Relaxed structures: Fm-3m Al(100) on Fm-3m NaBr(100)

9 cells of Al(100) on 4 of NaBr(100), with [01-1] along [011]; the film is strained by −1.3% and −1.3% in the plane and +1.6% along its normal. The learned potential PET-MAD placed the film on the substrate, for up to three pairs of terminations. DFT then relaxed up to 6 Å on each side of the interface, with the rest of the substrate held and the rest of the film rigid, and the same atoms of each slab alone.

The interface (Al54Br28Na28), relaxed in r2SCAN+rVV10:
110
Lattice="8.3299 0 0 0 8.3299 0 0 0 44.8" pbc="T T F"
Br 2.084 2.077 6.753
Br 6.249 2.077 6.753
Br 2.084 6.242 6.753
Br 6.249 6.242 6.753
Na 0.003 4.162 6.882
Na 4.168 4.162 6.882
Na 0.003 8.327 6.882
Na 4.168 8.327 6.882
Na 2.091 2.085 9.743
Na 6.256 2.085 9.743
Na 2.091 6.25 9.743
Na 6.256 6.25 9.743
Br 0 4.162 9.78
Br 4.165 4.162 9.78
Br 0 8.327 9.78
Br 4.165 8.327 9.78
Na 0 0 12.713
Na 4.165 0 12.713
Br 2.083 2.083 12.713
Br 6.247 2.083 12.713
Na 0 4.165 12.713
Na 4.165 4.165 12.713
Br 2.083 6.247 12.713
Br 6.247 6.247 12.713
Br 0 0 15.658
Br 4.165 0 15.658
Na 2.083 2.083 15.658
Na 6.247 2.083 15.658
Br 0 4.165 15.658
Br 4.165 4.165 15.658
Na 2.083 6.247 15.658
Na 6.247 6.247 15.658
Na 0 0 18.603
Na 4.165 0 18.603
Br 2.083 2.083 18.603
Br 6.247 2.083 18.603
Na 0 4.165 18.603
Na 4.165 4.165 18.603
Br 2.083 6.247 18.603
Br 6.247 6.247 18.603
Br 4.17 0.002 21.539
Br 8.326 0.002 21.539
Na 2.082 2.08 21.54
Na 6.248 2.081 21.545
Br 4.17 4.159 21.54
Br 8.326 4.159 21.539
Na 2.083 6.245 21.536
Na 6.248 6.245 21.54
Br 2.082 2.079 24.478
Br 6.249 2.079 24.529
Na 0.006 4.168 24.455
Na 4.159 4.168 24.454
Br 2.082 6.244 24.454
Br 6.249 6.244 24.477
Na 0.006 8.32 24.455
Na 4.158 8.32 24.453
Al 6.339 2.091 27.903
Al 0.773 2.091 27.956
Al 3.57 2.091 27.961
Al 0.774 4.857 27.974
Al 3.57 4.857 27.977
Al 6.339 4.857 27.958
Al 0.774 7.653 27.975
Al 3.57 7.653 27.977
Al 6.339 7.654 27.959
Al 2.172 0.702 29.938
Al 4.949 0.702 29.945
Al 7.725 0.703 29.946
Al 2.172 3.479 29.938
Al 4.949 3.479 29.945
Al 7.725 3.479 29.946
Al 2.172 6.256 29.93
Al 4.948 6.256 29.937
Al 7.726 6.256 29.938
Al 0.782 2.091 31.864
Al 3.562 2.091 31.864
Al 6.338 2.091 31.864
Al 0.782 4.865 31.865
Al 3.562 4.865 31.865
Al 6.338 4.865 31.864
Al 0.782 7.646 31.865
Al 3.562 7.646 31.865
Al 6.338 7.646 31.864
Al 2.172 0.703 33.88
Al 4.949 0.703 33.88
Al 7.725 0.703 33.88
Al 2.172 3.479 33.88
Al 4.949 3.479 33.88
Al 7.725 3.479 33.88
Al 2.172 6.256 33.88
Al 4.949 6.256 33.88
Al 7.725 6.256 33.88
Al 0.781 2.09 35.916
Al 3.558 2.09 35.916
Al 6.335 2.09 35.916
Al 0.781 4.866 35.916
Al 3.558 4.866 35.916
Al 6.335 4.866 35.916
Al 0.781 7.643 35.916
Al 3.558 7.643 35.916
Al 6.335 7.643 35.916
Al 2.17 0.7 37.965
Al 4.947 0.7 37.965
Al 7.724 0.7 37.965
Al 2.17 3.477 37.965
Al 4.947 3.477 37.965
Al 7.724 3.477 37.965
Al 2.17 6.253 37.965
Al 4.947 6.253 37.965
Al 7.724 6.253 37.965

The strained slab of Fm-3m Al(100) alone (Al54), relaxed in r2SCAN+rVV10:
54
Lattice="8.3299 0 0 0 8.3299 0 0 0 24" pbc="T T F"
Al 0.776 2.091 7.105
Al 3.552 2.091 7.105
Al 6.329 2.091 7.105
Al 0.776 4.868 7.105
Al 3.552 4.868 7.105
Al 6.329 4.868 7.105
Al 0.776 7.645 7.105
Al 3.552 7.645 7.105
Al 6.329 7.645 7.105
Al 2.164 0.703 9.081
Al 4.941 0.703 9.081
Al 7.717 0.703 9.081
Al 2.164 3.48 9.081
Al 4.941 3.48 9.081
Al 7.717 3.48 9.081
Al 2.164 6.257 9.081
Al 4.941 6.257 9.081
Al 7.717 6.257 9.081
Al 0.776 2.092 11.001
Al 3.553 2.092 11.001
Al 6.329 2.092 11.001
Al 0.776 4.868 11.001
Al 3.553 4.868 11.001
Al 6.329 4.868 11.001
Al 0.776 7.645 11.001
Al 3.553 7.645 11.001
Al 6.329 7.645 11.001
Al 2.164 0.704 13.017
Al 4.941 0.704 13.017
Al 7.717 0.704 13.017
Al 2.164 3.48 13.017
Al 4.941 3.48 13.017
Al 7.717 3.48 13.017
Al 2.164 6.257 13.017
Al 4.941 6.257 13.017
Al 7.717 6.257 13.017
Al 0.774 2.091 15.053
Al 3.55 2.091 15.053
Al 6.327 2.091 15.053
Al 0.774 4.868 15.053
Al 3.55 4.868 15.053
Al 6.327 4.868 15.053
Al 0.774 7.644 15.053
Al 3.55 7.644 15.053
Al 6.327 7.644 15.053
Al 2.163 0.701 17.102
Al 4.939 0.701 17.102
Al 7.716 0.701 17.102
Al 2.163 3.478 17.102
Al 4.939 3.478 17.102
Al 7.716 3.478 17.102
Al 2.163 6.254 17.102
Al 4.939 6.254 17.102
Al 7.716 6.254 17.102
